Relaxed structures: F-43m ZnS(110) on Pbcn MgTe2O5(001)

4 cells of ZnS(110) on 1 of MgTe2O5(001), with [1-10] along [100]; the film is strained by −1.4% and −5.0% in the plane and +2.3% along its normal. The learned potential PET-MAD placed the film on the substrate, for up to three pairs of terminations. DFT then relaxed up to 6 Å on each side of the interface, with the rest of the substrate held and the rest of the film rigid, and the same atoms of each slab alone.

The interface (14 Mg, 70 O, 40 S, 28 Te and 40 Zn atoms), relaxed in r2SCAN+rVV10:
192
Lattice="7.2171 0 0 0 10.5865 0 0 0 53.76" pbc="T T F"
Te 6.075 3.821 6.929
Te 4.749 9.116 6.927
O 4.499 4.698 7.271
O 6.326 9.992 7.268
O 5.9 2.233 7.921
O 4.917 7.529 7.919
O 0.078 4.672 8.146
O 3.526 9.963 8.146
Mg 0.074 0.663 8.466
Mg 3.531 5.957 8.466
O 1.459 2.101 8.676
O 2.141 7.391 8.681
O 2.524 4.588 9.511
O 1.083 9.883 9.513
Te 0.975 3.573 9.691
Te 2.631 8.864 9.694
Te 4.531 1.651 9.784
Te 6.293 6.943 9.785
O 6.136 0.743 10.12
O 4.688 6.036 10.123
O 4.928 3.147 10.855
O 5.9 8.439 10.857
O 3.588 0.653 11.244
O 0.022 5.948 11.242
Mg 3.588 4.689 11.274
Mg 0.018 9.984 11.274
O 2.184 3.142 11.665
O 1.425 8.435 11.666
O 1.075 0.698 12.449
O 2.534 5.991 12.449
Te 2.648 1.641 12.709
Te 0.96 6.934 12.709
Te 6.257 3.653 12.778
Te 4.569 8.946 12.778
O 4.683 4.596 13.039
O 6.142 9.889 13.039
O 5.841 2.166 13.834
O 4.985 7.459 13.834
Mg 0 0.598 14.229
O 0 4.642 14.229
Mg 3.609 5.891 14.229
O 3.609 9.936 14.229
O 1.376 2.166 14.624
O 2.232 7.459 14.624
O 2.534 4.596 15.418
O 1.075 9.889 15.418
Te 4.569 1.641 15.748
Te 0.96 3.653 15.679
Te 6.257 6.934 15.748
Te 2.648 8.946 15.679
O 6.142 0.698 16.009
O 4.683 5.991 16.009
O 4.985 3.128 16.803
O 5.841 8.421 16.803
O 3.609 0.651 17.198
Mg 3.609 4.695 17.198
O 0 5.944 17.198
Mg 0 9.989 17.198
O 2.232 3.128 17.594
O 1.376 8.421 17.594
O 1.075 0.698 18.388
O 2.534 5.991 18.388
Te 2.648 1.641 18.649
Te 0.96 6.934 18.649
Te 6.257 3.653 18.718
Te 4.569 8.946 18.718
O 4.683 4.596 18.979
O 6.142 9.889 18.979
O 5.841 2.166 19.773
O 4.985 7.459 19.773
Mg 0 0.598 20.168
O 0 4.642 20.168
Mg 3.609 5.891 20.168
O 3.609 9.936 20.168
O 1.376 2.166 20.563
O 2.232 7.459 20.563
O 2.534 4.596 21.358
O 1.075 9.889 21.358
Te 0.96 3.653 21.619
Te 2.648 8.946 21.619
Te 4.569 1.641 21.688
Te 6.257 6.934 21.688
O 6.146 0.693 21.936
O 4.679 5.986 21.936
O 5.038 3.138 22.727
O 5.788 8.431 22.727
Mg 3.615 4.68 23.125
Mg 7.21 9.973 23.125
O 3.653 0.644 23.154
O 7.172 5.937 23.154
O 2.289 3.092 23.515
O 1.319 8.385 23.514
O 1.137 0.66 24.322
O 2.471 5.954 24.322
Te 2.714 1.628 24.61
Te 0.895 6.921 24.61
Te 6.257 3.592 24.657
Te 4.567 8.885 24.658
O 4.702 4.584 24.899
O 6.124 9.876 24.899
O 5.776 2.111 25.633
O 5.049 7.404 25.634
Mg 7.13 0.667 25.93
Mg 3.695 5.961 25.93
O 0.051 4.705 26.17
O 3.558 9.996 26.171
O 1.289 2.293 26.369
O 2.318 7.586 26.369
O 2.812 4.655 27.341
O 0.796 9.947 27.341
Te 1.119 3.784 27.473
Te 2.49 9.076 27.474
S 5.629 1.551 28.956
S 5.198 6.845 28.956
Zn 0.21 0.154 29.19
Zn 3.401 5.446 29.19
S 1.98 1.603 29.3
S 1.631 6.896 29.3
Zn 3.853 0.457 29.669
Zn 6.974 5.751 29.669
Zn 5.471 2.671 30.99
Zn 5.357 7.964 30.99
S 3.67 4.14 31.094
S 7.158 9.434 31.093
Zn 1.859 2.76 31.244
S 0.005 4.13 31.215
Zn 1.752 8.053 31.245
S 3.606 9.423 31.216
S 5.407 1.531 33.049
S 5.423 6.824 33.049
Zn 3.624 0.116 33.138
Zn 7.169 0.071 33.061
S 1.779 1.466 33.132
Zn 3.661 5.364 33.061
Zn 7.206 5.408 33.138
S 1.833 6.759 33.132
Zn 1.807 2.739 35.036
Zn 5.415 2.739 35.036
S 0.002 4.136 35.036
S 3.611 4.136 35.036
Zn 1.807 8.032 35.036
Zn 5.415 8.032 35.036
S 0.002 9.43 35.036
S 3.611 9.43 35.036
Zn 0.002 0.092 36.978
Zn 3.611 0.092 36.978
S 1.806 1.49 36.978
S 5.415 1.49 36.978
Zn 0.002 5.385 36.978
Zn 3.611 5.385 36.978
S 1.806 6.783 36.978
S 5.415 6.783 36.978
Zn 1.807 2.739 38.92
Zn 5.415 2.739 38.92
S 0.002 4.136 38.92
S 3.611 4.136 38.92
Zn 1.807 8.032 38.92
Zn 5.415 8.032 38.92
S 0.002 9.43 38.92
S 3.611 9.43 38.92
Zn 0.002 0.092 40.862
Zn 3.611 0.092 40.862
S 1.806 1.49 40.862
S 5.415 1.49 40.862
Zn 0.002 5.385 40.862
Zn 3.611 5.385 40.862
S 1.806 6.783 40.862
S 5.415 6.783 40.862
Zn 1.806 2.754 42.768
Zn 5.414 2.754 42.768
S 0.001 4.16 42.829
S 3.61 4.16 42.829
Zn 1.806 8.047 42.768
Zn 5.414 8.047 42.768
S 0.001 9.453 42.829
S 3.61 9.453 42.829
S 1.804 1.481 44.7
S 5.413 1.481 44.7
S 1.804 6.775 44.7
S 5.413 6.775 44.7
Zn 0.001 0.072 44.842
Zn 3.61 0.072 44.842
Zn 0.001 5.366 44.842
Zn 3.61 5.366 44.842
Zn 1.8 3.117 46.236
Zn 5.408 3.117 46.236
Zn 1.8 8.41 46.236
Zn 5.408 8.41 46.236
S 3.605 4.247 46.847
S 7.214 4.247 46.847
S 3.605 9.54 46.847
S 7.214 9.54 46.847

The strained slab of F-43m ZnS(110) alone (40 S and 40 Zn atoms), relaxed in r2SCAN+rVV10:
80
Lattice="7.2171 0 0 0 10.5865 0 0 0 32" pbc="T T F"
S 1.803 1.609 7.088
S 5.412 1.609 7.088
S 1.803 6.903 7.088
S 5.412 6.902 7.088
Zn 3.607 0.47 7.7
Zn 7.216 0.47 7.7
Zn 3.607 5.763 7.7
Zn 7.216 5.763 7.7
Zn 1.805 2.722 9.102
Zn 5.413 2.722 9.102
Zn 1.805 8.015 9.102
Zn 5.413 8.015 9.102
S 0 4.133 9.246
S 3.609 4.133 9.246
S 0 9.427 9.246
S 3.609 9.427 9.246
S 1.806 1.518 11.12
S 5.415 1.519 11.12
S 1.806 6.812 11.12
S 5.415 6.812 11.12
Zn 0.002 0.111 11.178
Zn 3.611 0.111 11.178
Zn 0.002 5.404 11.178
Zn 3.611 5.404 11.178
Zn 1.808 2.739 13.088
Zn 5.417 2.739 13.088
S 0.003 4.137 13.088
S 3.612 4.137 13.088
Zn 1.808 8.033 13.088
Zn 5.417 8.033 13.088
S 0.003 9.43 13.088
S 3.612 9.43 13.088
Zn 0.004 0.093 15.03
Zn 3.612 0.093 15.03
S 1.808 1.49 15.03
S 5.416 1.49 15.03
Zn 0.004 5.386 15.03
Zn 3.612 5.386 15.03
S 1.808 6.784 15.03
S 5.416 6.784 15.03
Zn 1.808 2.739 16.972
Zn 5.417 2.739 16.972
S 0.003 4.137 16.972
S 3.612 4.137 16.972
Zn 1.808 8.033 16.972
Zn 5.417 8.033 16.972
S 0.003 9.43 16.972
S 3.612 9.43 16.972
Zn 0.004 0.093 18.914
Zn 3.612 0.093 18.914
S 1.808 1.49 18.914
S 5.416 1.49 18.914
Zn 0.004 5.386 18.914
Zn 3.612 5.386 18.914
S 1.808 6.784 18.914
S 5.416 6.784 18.914
Zn 1.807 2.755 20.82
Zn 5.416 2.755 20.82
Zn 1.807 8.048 20.82
Zn 5.416 8.048 20.82
S 0.003 4.161 20.881
S 3.611 4.161 20.881
S 0.003 9.454 20.881
S 3.611 9.454 20.881
S 1.806 1.482 22.752
S 5.415 1.482 22.752
S 1.806 6.775 22.752
S 5.415 6.775 22.752
Zn 0.003 0.073 22.894
Zn 3.611 0.073 22.894
Zn 0.003 5.366 22.894
Zn 3.611 5.366 22.894
Zn 1.801 3.118 24.288
Zn 5.41 3.118 24.288
Zn 1.801 8.411 24.288
Zn 5.41 8.411 24.288
S 3.607 4.247 24.9
S 7.215 4.247 24.9
S 3.607 9.541 24.9
S 7.215 9.541 24.9
